Relaxed surfaces of MgSnGa2N4 (P-421c)

Miller indices refer to the conventional cell with roughly a = 9.3 Å, c = 9.3 Å. A slab's termination, or an adsorbate's site, needn't be the most stable one. Unless it was free, the lattice is the bulk crystal's, which may come from another functional.

A (110) slab (32 Ga, 16 Mg, 64 N and 16 Sn atoms), relaxed in r2SCAN with the first 64 atoms held:
128
Lattice="9.297 0 0 0 13.1831 0 0 0 26.0042" pbc="T T F"
N 6.961 6.666 10.438
N 2.313 13.109 10.438
Sn 3.509 1.602 10.517
Sn 8.158 1.602 10.544
N 2.242 3.296 10.53
N 6.89 3.296 10.53
Sn 3.509 4.989 10.544
Sn 8.158 4.989 10.517
Ga 8.156 8.209 10.51
N 2.407 9.887 10.53
N 7.055 9.887 10.53
Ga 3.507 11.566 10.51
N 2.313 6.666 10.623
Ga 3.507 8.209 10.551
Ga 8.156 11.566 10.551
N 6.961 13.109 10.623
N 4.598 8.248 12.104
N 9.246 11.527 12.104
N 4.698 1.649 12.244
N 0.051 1.722 12.17
Ga 1.141 3.276 12.209
Ga 5.79 3.316 12.209
N 0.05 4.943 12.244
N 4.699 4.869 12.17
Mg 5.831 6.595 12.202
N 9.247 8.174 12.177
Sn 1.139 9.901 12.224
Sn 5.788 9.874 12.224
N 4.599 11.601 12.177
Mg 1.183 13.179 12.202
Ga 1.187 6.595 12.253
Ga 5.835 13.18 12.253
N 2.426 0 13.826
N 6.871 0 13.826
Ga 3.462 1.574 13.823
Mg 8.114 1.625 13.822
N 2.336 3.203 13.752
N 6.984 3.388 13.752
Mg 3.466 4.967 13.822
Ga 8.11 5.018 13.823
N 2.222 6.592 13.826
N 7.075 6.592 13.826
Mg 3.466 8.216 13.83
Ga 8.11 8.165 13.829
Ga 3.462 11.61 13.829
Mg 8.114 11.559 13.83
N 6.984 9.795 13.901
N 2.336 9.98 13.901
Ga 5.835 0.003 15.4
Sn 1.139 3.282 15.428
Sn 5.788 3.309 15.428
Ga 1.187 6.588 15.4
N 0.05 8.241 15.409
Ga 1.141 9.908 15.443
Ga 5.79 9.867 15.443
N 4.698 11.534 15.409
Mg 1.183 0.004 15.451
N 4.599 1.582 15.475
N 9.246 1.656 15.549
N 4.598 4.935 15.549
N 9.247 5.009 15.475
Mg 5.831 6.588 15.451
N 4.699 8.314 15.483
N 0.051 11.461 15.483
N 7.056 0.021 7.203
N 2.407 6.57 7.203
N 2.413 9.767 7.206
N 7.061 10.007 7.206
Mg 3.376 1.704 7.296
N 7.006 3.211 7.338
N 2.358 3.38 7.338
Mg 8.024 4.888 7.296
N 7.034 6.594 7.321
Mg 8.033 8.28 7.295
Mg 3.385 11.494 7.295
N 2.385 13.181 7.321
Ga 7.873 1.616 7.472
Ga 3.224 4.976 7.472
Ga 3.244 8.144 7.475
Ga 7.893 11.631 7.475
Ga 1.207 0.013 8.76
Mg 5.774 0.004 8.825
N 0.058 1.629 8.812
Ga 1.139 3.297 8.771
Ga 5.788 3.294 8.771
N 4.707 4.962 8.812
Mg 1.126 6.587 8.825
Ga 5.856 6.578 8.76
Sn 1.151 9.899 8.781
Sn 5.799 9.876 8.781
N 4.696 1.736 8.883
N 0.048 4.856 8.883
N 4.629 8.142 8.886
N 9.278 11.633 8.886
N 9.261 8.265 8.951
N 4.613 11.51 8.951
N 6.94 0.092 17.075
Ga 8.133 1.665 17.105
N 2.389 3.291 17.141
N 7.038 3.3 17.141
Ga 3.485 4.927 17.105
N 2.291 6.5 17.075
Sn 3.475 8.169 17.101
N 2.287 9.907 17.145
N 6.935 9.868 17.145
Sn 8.123 11.606 17.101
N 2.401 0.094 17.242
Ga 3.544 1.694 17.178
Ga 8.192 4.898 17.178
N 7.049 6.498 17.242
Sn 8.204 8.185 17.176
Sn 3.555 11.59 17.176
Ga 0.982 0.042 18.495
Ga 5.63 6.549 18.495
Ga 5.581 9.826 18.548
Ga 0.933 9.948 18.548
Mg 5.69 0.046 18.727
N 9.243 1.552 18.726
N 4.595 5.04 18.726
Mg 1.042 6.546 18.727
N 4.599 1.698 18.758
N 9.247 4.893 18.758
N 4.755 8.182 18.768
N 0.132 8.331 18.795
N 4.781 11.443 18.795
N 0.107 11.593 18.768
Sn 1.096 3.249 18.915
Sn 5.745 3.343 18.915

A (101) slab (32 Ga, 16 Mg, 64 N and 16 Sn atoms), relaxed in r2SCAN:
128
Lattice="9.3219 0 0 0 13.1656 0 0 0 27.6223" pbc="T T F"
N 2.576 13.135 7.103
N 2.454 3.2 7.276
N 2.359 6.399 7.296
N 2.369 9.903 7.278
Sn 3.286 8.154 7.416
Ga 3.284 11.52 7.448
Ga 3.325 1.57 7.5
Ga 3.318 4.807 7.541
Mg 1.008 13.109 8.525
N 4.791 4.839 8.697
N 4.866 8.197 8.711
N 9.195 1.553 8.84
Sn 0.972 3.21 8.769
Ga 1.066 6.504 8.847
N 0.116 8.165 8.834
Ga 1.046 9.816 8.793
N 4.751 11.438 8.789
Sn 6.163 13.162 8.752
N 4.739 1.635 8.863
N 9.286 4.962 8.931
Mg 5.897 6.472 8.941
N 0.101 11.386 8.958
Ga 5.665 3.276 9.13
Ga 5.663 9.809 9.162
N 2.352 0.047 10.424
N 2.307 6.53 10.403
Sn 8.188 8.188 10.427
Ga 3.413 1.606 10.518
N 2.289 3.169 10.545
N 6.984 3.334 10.482
Mg 3.476 4.872 10.517
Ga 8.181 4.914 10.479
N 7.086 6.487 10.532
N 2.271 9.838 10.495
Mg 8.182 11.486 10.512
Mg 8.185 1.597 10.562
Mg 3.502 8.159 10.573
N 6.896 9.82 10.567
Sn 3.438 11.53 10.556
N 6.949 13.119 10.624
N 4.654 1.546 12.101
Ga 1.129 3.201 12.138
Sn 1.232 6.504 12.124
Ga 1.194 9.862 12.127
Mg 1.129 13.153 12.11
Sn 5.858 3.291 12.22
N 9.288 4.834 12.176
N 4.627 4.888 12.228
Mg 5.852 6.566 12.18
N 0.019 8.242 12.227
N 4.687 8.256 12.22
Ga 5.782 9.784 12.238
N 0.063 11.388 12.19
N 4.714 11.488 12.224
Ga 5.858 13.11 12.16
N 0.009 1.685 12.258
N 2.404 9.822 13.716
N 6.997 0.053 13.762
Ga 8.214 1.62 13.764
N 2.3 3.319 13.796
Ga 3.508 4.912 13.779
N 7.125 6.52 13.833
N 2.464 6.557 13.79
Ga 3.578 8.189 13.759
Ga 8.169 8.166 13.843
N 6.961 9.759 13.826
Sn 8.131 11.496 13.766
Sn 3.47 1.582 13.856
N 7.065 3.256 13.906
Ga 8.239 4.889 13.863
Ga 3.553 11.458 13.859
N 2.336 13.024 13.861
N 0.053 1.59 15.398
N 4.724 1.689 15.433
Ga 1.121 3.294 15.384
N 0.026 4.822 15.403
N 4.68 4.836 15.395
Mg 1.191 6.511 15.442
N 4.627 8.244 15.446
N 9.288 8.189 15.395
Sn 1.197 9.787 15.403
N 4.67 11.393 15.364
Ga 5.855 3.215 15.496
Sn 5.893 6.573 15.498
Ga 5.79 9.877 15.484
N 9.315 11.532 15.521
Ga 1.197 13.134 15.462
Mg 5.79 13.091 15.512
Mg 8.163 4.919 17.05
N 2.288 13.124 16.998
Sn 8.099 1.548 17.066
Mg 3.521 1.592 17.11
N 6.932 3.239 17.128
N 2.235 3.258 17.056
N 2.425 6.59 17.09
Ga 3.52 8.163 17.143
Mg 8.137 8.205 17.106
N 2.323 9.744 17.14
N 6.95 9.908 17.078
Mg 3.524 11.48 17.061
Ga 8.074 11.471 17.105
Sn 3.527 4.89 17.195
N 6.968 6.548 17.22
N 7.013 13.031 17.198
Ga 1.002 3.268 18.461
Ga 1.004 9.801 18.492
N 4.762 1.691 18.664
Mg 1.236 6.606 18.681
N 4.625 8.116 18.691
N 0.091 1.639 18.833
Ga 5.707 3.262 18.829
N 4.777 4.913 18.788
Ga 5.727 6.573 18.776
N 0.078 11.443 18.759
N 4.534 11.524 18.782
N 0.205 4.88 18.912
N 0.13 8.239 18.925
Sn 5.633 9.867 18.853
Sn 1.502 13.082 18.87
Mg 5.669 13.134 19.097
Ga 7.979 8.271 20.081
Ga 7.986 11.508 20.122
Ga 7.945 1.558 20.174
Sn 7.947 4.924 20.206
N 7.03 3.175 20.344
N 7.02 6.679 20.327
N 7.115 9.877 20.346
N 7.237 13.108 20.52

A (110) slab (32 Ga, 16 Mg, 64 N and 16 Sn atoms), relaxed in r2SCAN with the first 64 atoms held:
128
Lattice="9.297 0 0 0 13.1831 0 0 0 26.0223" pbc="T T F"
N 2.426 0 10.548
N 6.871 0 10.548
Ga 3.462 1.574 10.545
Mg 8.114 1.625 10.545
N 2.336 3.203 10.474
N 6.984 3.388 10.474
Mg 3.466 4.967 10.545
Ga 8.11 5.018 10.545
N 2.222 6.592 10.548
N 7.075 6.592 10.548
Mg 3.466 8.216 10.552
Ga 8.11 8.165 10.551
N 6.984 9.795 10.623
N 2.336 9.98 10.623
Ga 3.462 11.61 10.551
Mg 8.114 11.559 10.552
Ga 5.835 0.003 12.122
Ga 1.187 6.588 12.122
N 0.05 8.241 12.131
N 4.698 11.534 12.131
Mg 1.183 0.004 12.173
N 4.599 1.582 12.197
Sn 1.139 3.282 12.151
Sn 5.788 3.309 12.151
N 9.247 5.009 12.197
Mg 5.831 6.588 12.173
N 4.699 8.314 12.205
Ga 1.141 9.908 12.166
Ga 5.79 9.867 12.166
N 0.051 11.461 12.205
N 9.246 1.656 12.271
N 4.598 4.935 12.271
N 6.961 0.075 13.752
Ga 8.156 1.617 13.824
N 2.407 3.296 13.844
N 7.055 3.296 13.844
Ga 3.507 4.974 13.824
N 2.313 6.517 13.752
Sn 3.509 8.194 13.831
N 2.242 9.887 13.844
N 6.89 9.887 13.844
Sn 8.158 11.581 13.831
N 2.313 0.075 13.937
Ga 3.507 1.617 13.864
Ga 8.156 4.974 13.864
N 6.961 6.517 13.937
Sn 8.158 8.194 13.857
Sn 3.509 11.581 13.857
N 4.598 1.656 15.417
N 9.246 4.935 15.417
Mg 5.831 0.004 15.515
N 9.247 1.582 15.491
Sn 1.139 3.309 15.538
Sn 5.788 3.282 15.538
N 4.599 5.009 15.491
Mg 1.183 6.588 15.515
N 0.051 8.314 15.483
Ga 1.141 9.867 15.523
Ga 5.79 9.908 15.523
N 4.699 11.461 15.483
Ga 1.187 0.003 15.566
Ga 5.835 6.588 15.566
N 4.698 8.241 15.557
N 0.05 11.534 15.557
Sn 3.555 1.638 7.138
Sn 8.204 4.954 7.138
N 7.119 6.643 7.133
N 2.471 13.131 7.133
N 2.217 3.276 7.22
N 6.866 3.315 7.22
N 2.234 6.693 7.324
N 2.439 9.9 7.277
N 7.088 9.875 7.277
N 6.883 13.082 7.324
Sn 7.929 1.612 7.422
Sn 3.281 4.98 7.422
Ga 3.267 8.249 7.548
Ga 7.96 8.226 7.478
Ga 3.312 11.549 7.478
Ga 7.915 11.526 7.548
Mg 1.243 0.045 8.846
N 0.06 1.707 8.824
N 4.708 4.885 8.824
Mg 5.891 6.547 8.846
N 4.64 8.178 8.798
N 9.289 11.597 8.798
Ga 1.152 3.27 8.908
Ga 5.8 3.322 8.908
N 9.289 8.199 8.894
Sn 5.793 9.838 8.911
Sn 1.144 9.937 8.911
N 4.641 11.575 8.894
Ga 5.776 0.014 9.007
N 4.715 1.671 8.953
N 0.066 4.92 8.953
Ga 1.128 6.578 9.007
N 6.911 6.596 17.136
N 2.351 9.82 17.069
N 6.999 9.955 17.069
N 2.262 13.179 17.136
N 7.07 0 17.156
Mg 3.49 1.607 17.232
Ga 8.076 1.597 17.224
N 6.998 3.233 17.206
N 2.35 3.358 17.206
Ga 3.428 4.995 17.224
Mg 8.138 4.984 17.232
N 2.421 6.592 17.156
Ga 3.429 8.19 17.163
Mg 8.137 8.212 17.221
Mg 3.489 11.562 17.221
Ga 8.077 11.585 17.163
Ga 0.919 0.038 18.433
Ga 5.567 6.553 18.433
Ga 0.927 3.243 18.57
Ga 5.576 3.348 18.57
Sn 0.969 9.894 18.649
Sn 5.617 9.88 18.649
N 0.032 1.639 18.708
N 4.681 4.952 18.708
N 4.613 8.141 18.741
N 9.261 11.634 18.741
N 4.867 1.708 18.754
N 0.218 4.884 18.754
Mg 1.166 6.612 18.787
Mg 5.814 13.162 18.787
N 0.014 8.23 18.938
N 4.663 11.544 18.938

A (111) slab (32 Ga, 16 Mg, 64 N and 16 Sn atoms), relaxed in r2SCAN with the first 64 atoms held:
128
Lattice="13.1656 0 0 6.5652 11.4118 0 0 0 23.223" pbc="T T F"
N 6.621 1.916 9.849
N 3.326 1.837 9.857
N 11.483 4.737 9.914
N 8.331 4.819 9.88
N 14.9 4.811 9.891
N 9.969 7.594 9.911
N 6.517 7.684 9.885
N 14.901 10.446 9.909
N 9.985 1.861 10.006
N 13.132 1.97 9.975
N 4.89 4.818 9.961
N 16.482 7.628 10.021
N 13.209 7.726 10.008
N 11.484 10.449 9.986
N 18.053 10.441 9.998
N 8.328 10.518 9.97
Mg 0.015 0.005 10.604
Ga 3.291 0.035 10.607
Sn 6.655 0.057 10.635
Sn 1.681 2.823 10.613
Mg 4.971 2.871 10.642
Mg 8.268 2.905 10.602
Ga 11.565 2.858 10.574
Ga 3.363 5.729 10.624
Mg 6.638 5.716 10.596
Ga 9.849 5.7 10.564
Sn 13.164 5.763 10.635
Sn 8.241 8.589 10.56
Ga 11.557 8.553 10.64
Ga 18.108 8.655 10.594
Ga 16.535 11.381 10.599
Ga 14.856 8.596 10.686
N 9.834 5.774 12.545
N 11.545 8.591 12.537
N 3.337 0.102 12.598
N 11.618 2.912 12.58
N 3.327 5.625 12.573
N 13.198 5.644 12.65
N 14.914 8.626 12.568
N 18.136 8.662 12.599
N 16.415 11.399 12.603
N 6.61 0.122 12.695
N 4.905 2.837 12.686
N 8.274 2.796 12.664
N 1.682 2.878 12.709
N 6.687 5.781 12.659
N 8.201 8.551 12.675
N 6.701 11.404 12.696
Sn 4.972 6.668 13.249
Sn 11.577 0.932 13.323
Ga 8.262 0.995 13.262
Ga 4.963 1.053 13.288
Ga 3.384 3.775 13.283
Mg 6.594 3.818 13.292
Sn 9.868 3.857 13.302
Ga 13.225 3.865 13.312
Ga 8.254 6.642 13.295
Mg 11.55 6.685 13.33
Mg 14.847 6.711 13.285
Sn 9.951 9.547 13.323
Mg 13.224 9.525 13.291
Ga 16.435 9.502 13.253
Ga 6.593 9.56 13.328
Ga 1.711 0.986 13.374
N 5.036 6.673 7.268
N 9.895 9.377 7.337
N 11.571 0.967 7.369
N 4.986 1.065 7.381
N 3.26 3.774 7.385
N 9.894 3.887 7.416
N 14.853 6.571 7.398
N 13.247 9.573 7.418
N 16.381 9.57 7.397
N 8.174 0.929 7.451
N 6.71 3.771 7.455
N 13.169 3.955 7.534
N 11.456 6.622 7.536
N 1.795 1.001 7.558
N 8.246 6.618 7.56
N 6.601 9.363 7.643
Mg 13.186 7.608 7.726
Sn 11.509 10.487 7.741
Ga 3.372 1.942 7.791
Sn 9.893 1.914 7.846
Mg 13.224 1.971 7.797
Ga 11.508 4.782 7.828
Ga 14.85 4.751 7.752
Ga 6.616 7.525 7.824
Ga 9.874 7.563 7.808
Sn 16.495 7.62 7.827
Mg 8.277 10.436 7.819
Ga 14.813 10.488 7.834
Ga 6.614 1.919 7.854
Sn 4.976 4.737 7.857
Ga 8.282 4.753 7.89
Mg 18.104 10.457 7.856
N 8.313 1.002 15.28
N 13.154 3.921 15.321
N 16.459 9.429 15.258
N 6.614 9.476 15.304
N 4.953 0.945 15.359
N 1.756 1.048 15.38
N 11.488 1.023 15.41
N 3.396 3.799 15.381
N 4.92 6.637 15.444
N 8.308 6.68 15.374
N 6.644 3.908 15.54
N 9.896 3.858 15.489
N 14.894 6.626 15.493
N 9.971 9.48 15.507
N 13.174 9.589 15.468
Ga 3.368 1.918 15.622
N 11.508 6.646 15.561
Ga 16.42 7.616 15.643
Ga 4.991 4.75 15.688
Ga 8.26 4.811 15.738
Ga 11.554 4.792 15.697
Ga 9.938 7.581 15.734
Ga 11.618 10.492 15.688
Mg 13.183 1.985 15.837
Mg 8.234 10.51 15.801
Mg 18.091 10.46 15.783
Mg 13.224 7.651 15.876
Ga 9.888 1.863 16.154
Sn 6.617 7.713 16.445
Sn 14.907 10.486 16.408
Sn 6.73 1.879 16.5
Sn 14.83 4.757 16.478

A (102) slab (48 Ga, 24 Mg, 96 N and 24 Sn atoms), relaxed in r2SCAN:
192
Lattice="9.3219 0 0 0 20.8333 0 0 0 29.0624" pbc="T T F"
N 5.579 16.949 7.855
Mg 5.805 19.111 7.916
Ga 0.867 18.841 8.143
N 4.713 20.691 8.218
N 7.091 5.217 8.268
N 6.529 16.327 8.319
Ga 8.317 3.937 8.373
N 0.204 20.645 8.379
Ga 8.272 17.333 8.807
Ga 5.528 1.241 9.016
Mg 3.59 16.516 8.967
Ga 1.091 1.277 9.062
Ga 7.997 6.752 9.056
N 4.041 14.246 9.084
N 0.248 2.979 9.174
N 1.451 8.965 9.194
N 2.382 18.34 9.206
N 4.699 2.939 9.29
N 7.183 8.358 9.311
N 7.086 18.699 9.409
Sn 8.576 9.876 9.73
Sn 5.711 4.662 9.817
Mg 3.535 20.081 9.769
Ga 2.972 9.928 9.919
Sn 5.745 14.971 9.928
Sn 8.148 20.304 9.918
Mg 1.298 4.591 9.963
N 7.453 11.519 10.132
N 0.059 6.136 10.17
Ga 0.684 14.79 10.294
N 2.31 0.912 10.444
N 6.906 1.015 10.427
N 4.664 6.306 10.366
N 2.159 11.551 10.389
N 9.199 16.57 10.42
Ga 5.717 7.943 10.609
Sn 3.361 13.149 10.693
N 4.716 16.623 10.651
Sn 1.177 7.762 10.841
Ga 8.345 13.01 10.799
N 4.509 9.411 10.937
Sn 3.547 2.501 10.952
Mg 8.154 2.547 10.971
Sn 1.26 18.06 10.968
Mg 5.845 18.233 11.013
N 6.961 4.127 11.392
N 2.505 4.162 11.447
Mg 5.861 10.979 11.501
N 7.073 14.5 11.469
N 2.193 14.722 11.542
N 4.65 19.819 11.527
N 0.048 9.368 11.628
N 0.07 19.737 11.564
Ga 3.558 5.738 11.841
Mg 8.166 5.721 11.901
Ga 5.789 0.402 12.014
Ga 1.232 0.456 12.046
Ga 1.194 10.996 11.96
Ga 3.506 16.151 12.018
Ga 8.127 16.085 12.094
N 4.696 12.611 12.211
N 6.956 7.419 12.254
N 0.111 1.95 12.438
N 2.362 7.158 12.426
N 0.078 12.542 12.435
N 4.761 2.014 12.587
N 2.446 17.702 12.584
N 7.115 17.684 12.552
Mg 3.557 8.885 12.777
Ga 5.92 3.605 12.921
Ga 8.062 8.875 12.932
Ga 5.794 13.98 12.937
Mg 1.215 3.63 12.998
Ga 3.579 19.276 12.989
Ga 1.091 14.11 13.09
Ga 8.195 19.187 13.117
N 6.933 10.371 13.308
N 4.714 5.13 13.39
N 2.334 10.427 13.368
N 0.043 5.239 13.496
N 4.649 15.55 13.522
N 9.266 15.554 13.499
N 6.986 20.726 13.53
N 2.416 20.817 13.528
Ga 1.14 6.721 13.933
Sn 5.886 6.816 13.891
Mg 3.533 11.998 13.878
Sn 8.056 11.951 13.893
Sn 8.191 1.544 14.009
Ga 3.595 1.486 14.127
Mg 1.105 17.113 14.131
Sn 5.875 17.173 14.124
N 7.063 3.21 14.459
N 4.621 8.279 14.458
N 9.274 8.254 14.458
N 6.868 13.514 14.497
N 2.402 2.991 14.604
N 2.207 13.52 14.565
N 4.613 18.78 14.605
N 9.282 18.755 14.604
Ga 8.256 4.715 14.935
Sn 1.214 9.862 14.939
Mg 5.766 9.921 14.931
Sn 3.53 4.657 15.054
Ga 5.801 20.313 15.13
Mg 8.194 15.036 15.184
Sn 3.395 15.084 15.169
Sn 1.225 20.218 15.172
N 7.077 6.217 15.534
N 2.325 6.309 15.533
N 9.31 11.484 15.54
N 4.704 0.962 15.566
N 4.605 11.481 15.564
N 0.053 1.071 15.672
N 6.995 16.607 15.694
N 2.272 16.664 15.755
Ga 3.534 7.847 15.945
Ga 5.752 12.924 15.973
Ga 1.259 2.596 16.141
Mg 5.876 2.571 16.064
Ga 8.24 7.759 16.073
Ga 1.133 13.055 16.125
Ga 3.401 18.159 16.13
Mg 8.218 18.15 16.285
N 0.1 4.187 16.475
N 7.107 9.333 16.478
N 2.454 9.351 16.51
N 4.772 4.251 16.624
N 4.739 14.492 16.627
N 7.023 19.876 16.636
N 2.295 19.616 16.808
N 0.035 14.424 16.851
Ga 5.893 5.745 17.017
Ga 1.128 5.799 17.048
Ga 3.466 10.95 16.969
Ga 8.167 10.883 17.044
Ga 5.855 16.039 17.102
Mg 3.505 0.48 17.161
Ga 8.219 0.463 17.222
N 4.709 17.666 17.434
N 9.311 7.215 17.535
N 4.731 7.297 17.499
N 6.854 12.312 17.52
N 7.166 2.039 17.615
N 2.412 12.535 17.593
Mg 1.2 16.055 17.561
N 2.3 2.075 17.67
Mg 1.184 8.802 18.05
Mg 3.493 3.654 18.091
Sn 8.208 3.7 18.11
Sn 5.921 8.975 18.094
N 9.17 17.623 18.126
Sn 5.838 19.272 18.222
Ga 3.684 14.024 18.263
N 0.055 10.411 18.412
Sn 8.022 13.886 18.369
Ga 1.056 19.091 18.454
N 2.245 5.186 18.635
N 6.971 5.289 18.618
N 4.538 10.465 18.643
N 6.82 15.483 18.673
N 0.003 20.728 18.697
Ga 5.345 12.244 18.768
N 4.72 0.065 18.893
N 2.792 15.515 18.93
Mg 5.959 1.611 19.099
Sn 3.487 6.731 19.144
Sn 1.084 12.063 19.135
Ga 7.633 17.107 19.143
Sn 1.05 1.539 19.245
Mg 8.196 6.954 19.293
Sn 3.916 17.159 19.333
N 2.426 8.335 19.653
N 0.038 3.262 19.773
N 2.522 18.677 19.752
N 4.909 3.222 19.888
N 7.043 8.694 19.856
N 6.112 18.069 19.868
Ga 5.752 4.924 20.001
Ga 0.867 4.96 20.046
N 8.702 12.789 19.979
Ga 3.336 20.282 20.007
Mg 8.251 10.519 20.096
Ga 3.611 9.701 20.255
Ga 3.656 2.264 20.689
N 4.865 6.389 20.683
N 1.869 10.707 20.744
N 2.43 0.984 20.795
N 0.052 6.343 20.844
Ga 5.528 8.193 20.92
Mg 1.144 7.923 21.146
N 0.918 10.085 21.208
